Relaxed structures: amorphous In51Zn23Sn13W13 oxide

A learned potential made each cell by melting and quenching, and DFT then relaxed it at 0 K.

A cell of the glass, with its volume free (In20O64Sn5W5Zn9), relaxed in r2SCAN+rVV10:
103
Lattice="10.9549 0 0 0 10.9549 0 0 0 10.9549" pbc="T T T"
O 4.192 9.252 0.024
O 5.927 5.1 0.052
In 5.573 2.925 0.197
O 1.145 3.541 0.167
O 9.174 10.416 0.691
O 0.84 5.858 0.815
O 10.032 2.263 0.853
W 8.596 1.217 1.092
O 6.63 7.505 1.101
O 0.862 8.523 1.101
Zn 1.34 10.348 1.195
O 3.301 5.059 1.27
Sn 4.948 6.302 1.322
Zn 9.928 8.688 1.394
O 7.241 2.477 1.512
In 10.416 4.433 1.459
O 8.834 5.923 1.649
Zn 2.828 1.731 1.653
O 4.51 2.599 1.963
In 1.923 6.991 2.161
O 3.889 7.698 2.226
In 4.652 9.685 2.204
O 2.886 10.775 2.288
O 6.179 0.069 2.597
O 1.554 2.566 2.853
Sn 7.651 7.116 2.899
O 8.747 0.876 2.95
O 0.323 10.853 3.04
O 5.985 5.794 3.114
O 9.736 3.711 3.245
O 9.218 8.471 3.173
In 5.984 2.153 3.259
In 10.661 1.888 3.652
O 1.648 5.456 3.701
O 6.268 8.423 3.676
Zn 9.663 10.319 4.003
O 1.764 7.898 4.061
O 4.226 4.093 4.242
In 1.837 10.025 4.227
Sn 2.255 3.642 4.354
O 3.944 9.884 4.48
In 6.64 10.304 4.53
O 6.851 3.834 4.566
O 8.576 6.336 4.554
W 5.552 5.184 4.901
O 3.93 6.483 4.999
In 9.704 4.605 5.125
Zn 4.794 8.2 5.088
O 5.898 1.274 5.165
O 0.434 3.273 5.325
W 1.99 6.552 5.43
Sn 9.607 7.861 5.372
O 8.39 9.697 5.448
O 10.137 0.963 5.538
O 0.041 9.235 5.583
O 2.936 2.231 5.661
O 0.067 6.332 5.722
O 6.228 6.542 5.925
In 4.103 0.335 6.095
O 2.333 4.893 6.192
O 1.965 10.883 6.234
Zn 6.823 2.771 6.252
O 5.649 9.557 6.362
O 5.369 4.201 6.709
O 2.266 7.78 6.69
In 0.758 1.734 6.759
O 8.621 4.26 6.891
In 9.043 10.94 7.055
O 8.867 7.671 7.217
In 3.471 3.395 7.343
O 7.734 1.575 7.414
In 6.769 8.261 7.548
In 1.143 9.418 7.51
O 4.599 1.387 7.864
Zn 8.789 5.901 7.889
O 2.054 2.143 8.384
O 10.426 10.215 8.41
O 10.382 2.065 8.464
O 4.736 7.901 8.496
O 7.558 9.959 8.578
In 5.686 5.086 8.701
O 3.017 10.109 8.725
In 8.672 3.123 8.762
O 7.071 6.558 8.802
In 6.437 0.786 8.877
O 3.68 4.824 8.874
O 6.583 3.251 9.237
O 1.547 8.197 9.232
O 1.318 5.342 9.266
Sn 3.321 1.015 9.537
W 3.453 8.4 9.618
O 9.301 5.05 9.704
Zn 9.117 9.68 9.759
Zn 0.542 2.066 9.994
In 0.163 6.882 10.067
O 8.018 1.299 10.28
O 5.099 0.87 10.481
O 3.482 3.012 10.456
W 2.49 4.69 10.52
O 3.285 6.762 10.535
O 9.378 7.884 10.519
In 7.882 6.296 10.772
O 1.81 0.826 10.911

A cell of the glass, with its volume free (In20O64Sn5W5Zn9), relaxed in r2SCAN+rVV10:
103
Lattice="11.1013 0 0 0 11.1013 0 0 0 11.1013" pbc="T T T"
O 3.865 9.558 0.231
O 5.563 4.416 0.315
In 9.301 0.624 0.633
O 4.533 1.495 0.553
In 5.642 8.44 0.736
Sn 0.171 8.678 0.858
O 7.376 1.533 0.97
O 1.519 2.248 1.164
O 1.338 6.842 1.186
O 7.303 7.297 1.223
O 8.707 4.592 1.335
In 10.304 5.823 1.535
In 6.812 5.323 1.574
O 4.269 7.132 1.818
Zn 3.137 10.317 1.834
Zn 3.54 2.509 1.941
O 3.145 4.533 1.903
W 2.762 6.222 2.141
O 10.029 1.851 2.165
O 9.073 10.327 2.192
In 6.045 0.645 2.26
O 1.429 9.558 2.269
O 10.248 7.78 2.49
O 6.125 9.585 2.518
In 8.194 8.564 2.62
O 0.446 4.824 2.867
O 4.067 0.356 2.969
O 5.511 3.013 2.984
In 0.546 2.742 3.087
O 2.487 2.474 3.647
In 9.258 0.635 3.724
O 6.651 5.372 3.686
O 2.301 6.7 3.799
O 7.261 0.877 4.102
In 0.909 9.349 4.228
Zn 5.513 9.031 4.269
W 5.643 3.909 4.531
O 7.372 8.1 4.458
In 0.397 5.845 4.654
O 10.522 1.913 4.817
O 4.14 4.816 4.761
O 9.424 5.387 4.844
In 3.397 1.124 4.856
O 10.231 10.271 5.007
O 4.051 8.356 5.267
Sn 7.685 6.319 5.351
O 0.262 7.82 5.468
O 1.974 10.674 5.531
O 5.272 2.471 5.636
Zn 9.732 3.581 5.568
O 4.904 10.894 5.576
O 0.617 3.948 5.74
O 7.067 4.295 5.836
Zn 0.317 0.633 6.019
In 6.571 0.88 6.034
In 3.899 6.46 6.114
Zn 9.621 8.933 6.241
O 1.836 5.888 6.281
O 2.615 2.291 6.571
O 5.95 6.543 6.554
O 8.621 7.425 6.828
In 3.815 9.729 6.875
W 1.944 3.874 7.049
O 9.004 3.101 7.226
Sn 1.02 7.449 7.337
O 7.857 0.42 7.501
O 3.453 4.781 7.649
O 2.958 7.83 7.736
O 10.907 0.654 7.837
O 10.894 8.93 7.93
O 5.806 9.533 7.929
In 7.356 4.183 8.038
In 6.564 7.532 8.244
O 0.042 6.161 8.443
Sn 9.329 1.652 8.532
O 1.017 3.474 8.5
O 5.56 3.622 8.842
O 3.069 10.181 8.781
O 7.775 5.964 9.002
In 9.434 7.288 8.99
O 8.03 8.874 9.013
O 5.679 0.745 9.183
In 0.758 10.485 9.226
W 6.973 10.494 9.164
O 8.091 2.938 9.661
O 8.538 0.253 9.786
In 4.352 5.026 9.764
Sn 3.269 8.3 9.796
O 1.889 1.112 9.887
O 5.154 7.448 9.865
Zn 3.855 0.399 10.136
Zn 0.933 5.971 10.186
O 2.821 6.348 10.203
O 1.359 8.662 10.241
O 10.502 2.027 10.259
O 2.835 3.608 10.35
In 6.146 2.493 10.608
W 1.302 2.744 10.56
O 10.27 7.162 10.931
O 6.558 10.056 10.851
Zn 9.345 3.541 11.012
O 0.179 4.354 11.006
O 10.737 10.354 11.045

A cell of the glass, with its volume free (In20O64Sn5W5Zn9), relaxed in r2SCAN+rVV10:
103
Lattice="11.0703 0 0 0 11.0703 0 0 0 11.0703" pbc="T T T"
Zn 8.173 0.047 0.031
O 2.918 9.56 0
Zn 1.009 4.576 0.242
O 2.064 2.855 0.333
Sn 4.349 5.764 0.314
In 0.006 1.849 0.422
In 7.413 7.767 0.447
O 6.081 9.359 0.421
In 6.369 2.846 0.512
O 0.148 6.281 0.565
O 0.974 0.013 0.968
In 9.287 5.172 1.089
O 6.881 0.939 1.259
O 2.57 5.438 1.28
O 9.509 0.706 1.354
O 5.031 4.242 1.576
O 10.747 3.605 1.658
O 7.903 3.547 1.802
O 4.578 7.189 1.761
O 7.48 6.227 2.024
O 8.666 8.751 1.986
In 2.499 9.965 1.972
In 10.387 9.967 2.067
O 0.902 8.682 2.308
In 6.255 10.227 2.308
Zn 3.135 4.01 2.419
In 1.006 6.671 2.479
In 8.293 1.674 2.818
Zn 6.523 4.695 2.868
O 4.324 9.535 2.918
O 9.944 6.089 2.976
O 2.657 2.549 3.422
Sn 8.277 7.375 3.488
W 4.592 7.678 3.515
O 6.454 8.36 3.509
O 7.334 0.103 3.803
In 10.619 4.133 3.774
O 1.428 5.01 3.754
O 2.303 10.969 3.816
O 2.785 7.33 3.866
O 5.184 5.937 4.013
O 10.122 10.46 4.105
O 4.952 1.48 4.33
O 9.48 2.461 4.337
W 3.167 1.26 4.57
O 6.882 3.813 4.618
O 9.51 8.085 4.888
O 9.59 4.911 5.436
O 7.334 6.628 5.382
O 4.618 8.209 5.423
In 2.359 5.68 5.454
O 1.068 9.324 5.486
In 6.297 0.335 5.555
W 10.418 9.638 5.699
Sn 5.855 5.086 5.819
Sn 8.488 3.303 5.932
O 3.959 4.366 5.919
O 2.337 1.707 6.091
O 4.175 10.843 6.06
In 2.892 8.975 6.359
In 9.209 6.636 6.486
O 7.237 9.842 6.608
O 7.464 1.703 6.701
O 1.057 4.471 6.682
In 6.246 8.018 6.687
O 10.149 11.044 6.777
O 2.488 7.025 6.961
Zn 3.184 3.11 7.116
O 7.217 4.363 7.216
O 10.172 8.411 7.23
O 9.936 3.07 7.469
O 5.361 6.233 7.505
In 3.978 0.085 8.138
O 7.819 7.407 8.106
O 10.108 5.727 8.222
O 2.327 9.856 8.177
In 9.606 1.25 8.298
O 4.582 2.115 8.266
Zn 6.568 2.467 8.335
W 0.314 4.355 8.347
Zn 3.569 6.292 8.371
O 1.957 3.096 8.629
O 5.239 9.488 8.63
In 7.282 9.899 8.687
In 7.12 5.567 9.034
O 7.796 0.797 9.287
O 1.388 5.534 9.254
In 9.761 7.742 9.269
O 10.898 0.582 9.739
O 2.687 0.852 9.673
O 7.028 3.621 9.814
O 3.96 4.363 9.862
W 3.26 2.613 10.042
O 10.789 3.479 9.962
Sn 1.389 10.347 9.96
O 3.43 7.106 10.122
O 0.353 8.645 10.071
O 8.521 9.28 10.214
Zn 1.519 7.19 10.442
Zn 4.547 8.796 10.399
O 8.669 6.328 10.502
O 5.978 6.514 10.51
O 4.621 1.922 10.996

A cell of the glass, with its volume free (In20O64Sn5W5Zn9), relaxed in r2SCAN+rVV10:
103
Lattice="10.9294 0 0 0 10.9294 0 0 0 10.9294" pbc="T T T"
O 7.984 4.356 0.103
O 5.143 4.6 0.238
In 9.542 5.799 0.209
O 0.487 6.857 0.234
O 8.155 8.894 0.176
O 3.019 2.031 0.484
In 7.981 2.333 0.71
O 3.353 7.798 0.658
Sn 1.483 3.226 0.795
Zn 4.063 6.053 0.847
In 0.845 8.936 0.869
In 4.828 2.476 1.182
O 10.86 4.435 1.348
O 10.002 10.027 1.382
O 2.14 10.529 1.522
In 4.076 9.544 1.617
O 2.587 4.825 1.674
In 6.891 5.066 1.766
O 8.461 6.718 1.893
W 8.005 8.837 2.017
O 6.57 2.908 2.134
O 6.326 8.222 2.062
O 4.717 0.58 2.291
In 1.173 6.277 2.251
O 9.153 2.033 2.395
Zn 10.53 0.613 2.509
O 1.055 2.158 2.625
O 7.553 10.491 2.553
O 5.132 5.64 2.668
O 0.898 8.208 2.782
O 3.821 3.01 3.051
In 2.756 0.981 3.233
In 10.34 3.558 3.228
O 8.329 4.52 3.38
O 3.073 6.55 3.563
O 4.398 9.247 3.65
W 3.492 4.723 3.679
O 8.882 8.433 3.674
Zn 7.583 2.758 3.786
O 10.676 5.778 3.764
In 5.173 7.405 3.966
In 5.836 10.896 4
Sn 8.757 6.384 4.136
O 10.436 0.297 4.42
O 1.874 4.394 4.387
Zn 1.598 8.726 4.469
O 2.166 10.552 4.717
O 6.905 6.525 4.771
O 7.578 1.195 4.888
In 8.785 10.206 5.121
O 4.586 1.074 5.219
O 4.495 4.656 5.191
O 10.492 3.444 5.316
O 6.811 9.566 5.253
Sn 0.476 5.351 5.671
O 1.427 7.192 5.718
O 6.815 3.371 5.762
In 0.29 1.537 5.886
Zn 4.749 2.813 5.961
O 2.37 2.105 6.117
O 9.48 5.989 6.096
O 4.722 7.264 6.094
Zn 5.97 5.628 6.255
O 9.988 8.998 6.371
In 3.177 0.115 6.507
W 7.712 2.031 6.704
Zn 5.778 8.812 6.659
O 9.156 0.893 6.791
Zn 2.989 6.8 6.753
O 1.589 4.854 7.271
O 1.474 9.976 7.289
O 6.344 1.302 7.589
O 7.36 8.117 7.62
O 8.538 3.269 7.794
O 4.311 3.583 7.752
O 4.51 9.855 7.781
O 0.595 2.007 7.944
W 0.033 9.047 7.854
Sn 2.374 3.031 7.97
O 6.65 5.311 7.998
In 8.705 5.534 7.976
O 0.116 7.311 8.262
O 3.294 1.167 8.625
O 3.016 6.802 8.677
O 9.803 9.79 8.988
Sn 5.244 0.437 9.119
In 10.12 2.659 9.238
In 5.676 4.044 9.27
O 10.23 4.796 9.295
In 1.249 5.862 9.284
W 7.24 8.344 9.383
O 6.863 10.156 9.393
In 3.551 8.546 9.526
O 8.472 6.909 9.641
O 1.987 3.971 9.821
O 5.667 7.693 9.832
O 1.489 9.429 9.825
O 8.668 1.392 10.014
O 5.86 2.051 10.231
In 2.131 0.459 10.36
O 4.217 10.315 10.522
Zn 9.345 10.675 10.618
O 0.419 1.743 10.764

A cell of the glass, with its volume free (In18O60Sn5W5Zn8), relaxed in r2SCAN+rVV10:
96
Lattice="10.7186 0 0 0 10.7186 0 0 0 10.7186" pbc="T T T"
O 9.098 8.518 0.107
O 5.048 2.969 0.161
Zn 8.469 4.488 0.404
In 4.427 10.338 0.375
O 8.366 0.201 0.486
O 2.814 0.923 0.457
O 4.976 5.817 0.597
O 7.744 6.356 0.617
O 0.539 6.723 0.603
W 1.933 7.868 0.74
O 5.841 8.851 0.679
O 5.857 0.865 1.317
O 7.943 2.805 1.362
In 3.313 4.95 1.387
Zn 0.357 4.111 1.563
Sn 9.445 7.19 1.591
O 2.936 9.324 1.733
Zn 6.301 6.194 1.949
In 7.062 10.039 2.039
O 10.453 10.441 2.001
In 9.48 1.636 2.113
O 2.783 6.894 2.09
In 1.726 0.33 2.244
Zn 5.905 2.832 2.185
O 9.509 5.276 2.233
O 0.767 2.31 2.539
O 4.133 3.681 2.841
O 1.63 4.751 2.847
O 8.134 8.317 2.787
O 0.106 7.829 2.961
O 6.733 4.587 3.153
Zn 3.972 8.297 3.247
O 3.114 1.247 3.488
O 5.363 6.928 3.508
O 8.36 0.333 3.563
O 5.524 9.653 3.572
Sn 2.309 3.074 3.813
O 6.325 1.936 3.97
O 9.026 2.831 4.034
In 9.843 9.457 3.977
In 8.67 4.924 4.09
In 1.289 6.457 4.129
In 5.054 4.995 4.341
In 6.83 8.252 4.53
O 1.106 10.094 4.498
In 4.732 0.611 4.62
O 2.692 7.907 4.657
W 7.873 1.747 4.978
O 3.113 4.689 5.087
O 10.386 5.562 5.112
O 7.485 6.292 5.193
O 1.558 2.696 5.642
O 8.558 8.922 5.597
O 3.736 10.034 5.936
O 6.586 0.404 6.016
O 4.37 2.241 5.999
W 1.927 9.233 5.981
O 9.252 0.925 6.065
O 7.505 3.027 6.23
O 0.719 7.901 6.313
O 5.875 7.838 6.407
O 5.549 4.911 6.488
Sn 3.063 3.561 6.817
W 6.681 6.221 6.923
Zn 10.184 6.243 6.874
In 0.368 1.619 6.987
O 1.238 10.505 7.095
In 8.149 10.193 7.264
In 5.722 1.79 7.501
O 8.31 5.683 7.526
O 2.953 8.373 7.551
In 4.781 9.299 7.66
O 10.257 3.335 7.783
O 2.357 5.056 7.898
Zn 8.394 3.444 8.01
Zn 1.949 6.956 8.234
O 1.983 2.441 8.349
O 4.505 3.358 8.388
O 7.506 1.407 8.467
O 6.711 9.281 8.514
O 0.202 6.203 8.637
O 6.064 6.551 8.7
O 9.681 10.157 8.725
O 4.545 0.516 9.004
Sn 0.798 4.298 9.081
O 7.371 3.854 9.573
In 5.505 4.725 9.693
Sn 3.372 2.272 9.854
In 7.124 7.939 10.05
O 2.923 7.42 10.093
In 7.023 1.801 10.453
W 10.049 10.298 10.47
O 10.695 1.216 10.551
O 2.321 3.941 10.573
O 10.269 4.017 10.597
O 0.952 9.314 10.689

A cell of the glass, with its volume free (In20O64Sn5W5Zn9), relaxed in r2SCAN+rVV10:
103
Lattice="10.9643 0 0 0 10.9643 0 0 0 10.9643" pbc="T T T"
O 2.049 1.13 0.156
O 6.243 1.431 0.334
O 4.144 10.238 0.314
O 9.639 1.048 0.355
Sn 4.125 1.254 0.375
O 1.475 3.646 0.359
O 8.048 9.417 0.405
O 8.04 6.032 0.497
In 6.056 5.314 0.623
O 5.608 7.472 0.702
Zn 8.608 2.769 0.783
O 4.148 3.265 0.825
Zn 2.142 10.118 0.869
W 2.86 4.578 0.981
O 2.75 8.127 1.117
Sn 9.615 10.228 1.39
In 0.458 1.901 1.583
O 7.081 3.822 1.738
In 0.834 7.241 1.741
O 10.034 3.542 1.908
O 4.429 5.447 1.987
O 1.923 5.496 2.326
In 6.654 8.475 2.266
O 4.386 1.122 2.413
O 10.664 8.835 2.386
In 8.592 5.156 2.495
O 2.002 0.042 2.59
In 5.877 2.502 2.786
O 10.271 0.519 2.863
O 10.373 6.244 2.913
In 3.682 7.223 2.875
O 8.214 9.67 2.912
O 1.663 2.869 3.042
O 7.61 6.899 3.204
O 4.929 8.792 3.336
In 0.349 4.404 3.669
O 7.544 1.927 3.806
O 1.797 7.925 3.771
Sn 2.886 1.468 3.858
O 4.226 3.239 3.933
In 9.307 7.887 3.939
In 0.906 9.926 3.978
In 8.635 0.21 4.31
O 9.342 4.371 4.51
O 3.808 6.048 4.72
O 6.334 4.358 4.784
O 1.356 0.676 5.077
O 10.071 9.63 5.103
In 4.835 9.769 5.174
O 6.816 10.485 5.232
O 4.168 0.819 5.273
W 4.603 4.533 5.282
In 7.984 3.081 5.469
O 0.946 5.463 5.474
In 2.046 7.293 5.815
O 9.234 7.195 5.896
O 2.909 9.146 5.959
O 9.015 1.264 6.184
O 0.622 3.07 6.153
O 3.311 3.504 6.208
Zn 9.649 5.425 6.182
O 5.552 7.81 6.198
In 0.255 1.016 6.81
O 5.215 5.026 7
In 7.167 0.355 7.061
In 9.655 8.8 7.067
In 4.024 1.693 7.207
O 8.387 4.217 7.185
W 1.336 4.388 7.154
O 6.149 2.247 7.3
O 2.503 5.915 7.321
O 5.032 10.069 7.504
O 7.623 9.262 7.562
O 0.741 8.014 7.652
Zn 2.849 9.905 7.717
W 5.984 8.377 7.807
O 2.247 0.801 7.859
O 10.838 4.992 8.015
Zn 6.914 5.098 7.959
O 10.562 10.378 8.142
O 7.082 6.922 8.456
O 2.33 3.672 8.558
O 10.773 2.097 8.691
Zn 9.552 3.578 8.668
In 3.96 5.301 8.677
O 4.474 7.408 8.756
O 7.651 0.741 9.057
O 9.642 8.127 9.222
Zn 9.647 0.631 9.392
O 4.49 1.775 9.356
Zn 1.638 1.952 9.418
Sn 6.433 2.451 9.417
O 2.392 9.039 9.434
W 0.516 8.458 9.468
O 5.731 4.475 9.613
O 6.025 9.096 9.713
O 8.156 3.34 9.951
In 7.888 7.654 10.249
O 0.716 7.052 10.531
Sn 4.163 8.394 10.531
Zn 6.776 10.663 10.514
O 3.174 5.707 10.586
O 0.227 9.734 10.89
